Relaxed crystal structures

CaTiN2 (Pmmn), relaxed in r2SCAN+rVV10:
{"group": "Pmmn", "origin": 2, "cell": {"a": 3.601, "b": 3.915, "c": 7.51}, "sites": [["Ca", "2a", 0.25, 0.25, 0.849], ["Ti", "2a", 0.25, 0.25, 0.4073], ["N", "2b", 0.25, 0.75, 0.4713], ["N", "2a", 0.25, 0.25, 0.1633]]}

Ca2HfTiN4 (Pmm2), relaxed in r2SCAN+rVV10:
{"group": "Pmm2", "cell": {"a": 3.735, "b": 3.94, "c": 7.813}, "sites": [["Ca", "1a", 0, 0, 0.861], ["Ca", "1d", 0.5, 0.5, 0.1424], ["Ti", "1a", 0, 0, 0.388], ["Hf", "1d", 0.5, 0.5, 0.5811], ["N", "1c", 0.5, 0, 0.489], ["N", "1b", 0, 0.5, 0.4545], ["N", "1a", 0, 0, 0.155], ["N", "1d", 0.5, 0.5, 0.8388]]}

Ca3Ti2ON4 (Immm), relaxed in r2SCAN+rVV10:
{"group": "Immm", "cell": {"a": 3.615, "b": 3.809, "c": 19.802}, "sites": [["Ca", "2a", 0, 0, 0], ["Ca", "4i", 0, 0, 0.3854], ["Ti", "4i", 0, 0, 0.2139], ["N", "4i", 0, 0, 0.1209], ["N", "4j", 0.5, 0, 0.2575], ["O", "2c", 0.5, 0.5, 0]]}

Ca3Ti2ON4 (Immm), no spin, relaxed in r2SCAN+rVV10:
{"group": "Immm", "cell": {"a": 3.615, "b": 3.809, "c": 19.802}, "sites": [["Ca", "2a", 0, 0, 0], ["Ca", "4i", 0, 0, 0.3854], ["Ti", "4i", 0, 0, 0.2139], ["O", "2c", 0.5, 0.5, 0], ["N", "4i", 0, 0, 0.1209], ["N", "4j", 0.5, 0, 0.2575]]}

Ca4YO4N (I4/mmm), relaxed in r2SCAN+rVV10:
{"group": "I4/mmm", "cell": {"a": 3.398, "c": 24.036}, "sites": [["Y", "2a", 0, 0, 0], ["N", "2b", 0, 0, 0.5], ["O", "4e", 0, 0, 0.1001], ["Ca", "4e", 0, 0, 0.3987], ["Ca", "4e", 0, 0, 0.2003], ["O", "4e", 0, 0, 0.2992]]}

Na2CaTeI2 (I4/mmm), relaxed in r2SCAN+rVV10:
{"group": "I4/mmm", "cell": {"a": 4.485, "c": 19.244}, "sites": [["Ca", "2a", 0, 0, 0], ["Te", "2b", 0, 0, 0.5], ["I", "4e", 0, 0, 0.1689], ["Na", "4e", 0, 0, 0.3381]]}

Li2CaTeI2 (I4/mmm), relaxed in r2SCAN+rVV10:
{"group": "I4/mmm", "cell": {"a": 4.378, "c": 18.229}, "sites": [["Ca", "2a", 0, 0, 0], ["Te", "2b", 0, 0, 0.5], ["I", "4e", 0, 0, 0.1734], ["Li", "4e", 0, 0, 0.3422]]}

Na2CaTeBr2 (I4/mmm), relaxed in r2SCAN+rVV10:
{"group": "I4/mmm", "cell": {"a": 4.358, "c": 18.058}, "sites": [["Ca", "2a", 0, 0, 0], ["Te", "2b", 0, 0, 0.5], ["Br", "4e", 0, 0, 0.169], ["Na", "4e", 0, 0, 0.3301]]}

LiCaTeI (P4/mmm), relaxed in r2SCAN+rVV10:
{"group": "P4/mmm", "cell": {"a": 4.401, "c": 6.247}, "sites": [["Ca", "1a", 0, 0, 0], ["Te", "1c", 0.5, 0.5, 0], ["I", "1b", 0, 0, 0.5], ["Li", "1d", 0.5, 0.5, 0.5]]}

Li2CaTeI2 (R3m), relaxed in r2SCAN+rVV10:
{"group": "R3m", "cell": {"a": 4.49, "c": 33.27}, "sites": [["Te", "3a", 0, 0, 0], ["Ca", "3a", 0, 0, 0.6149], ["Li", "3a", 0, 0, 0.3655], ["Li", "3a", 0, 0, 0.1399], ["I", "3a", 0, 0, 0.4487], ["I", "3a", 0, 0, 0.2245]]}

Li2CaTeI2 (R3m), relaxed in r2SCAN+rVV10:
{"group": "R3m", "cell": {"a": 4.531, "c": 32.089}, "sites": [["Te", "3a", 0, 0, 0], ["Ca", "3a", 0, 0, 0.6096], ["Li", "3a", 0, 0, 0.362], ["Li", "3a", 0, 0, 0.0901], ["I", "3a", 0, 0, 0.4473], ["I", "3a", 0, 0, 0.2219]]}
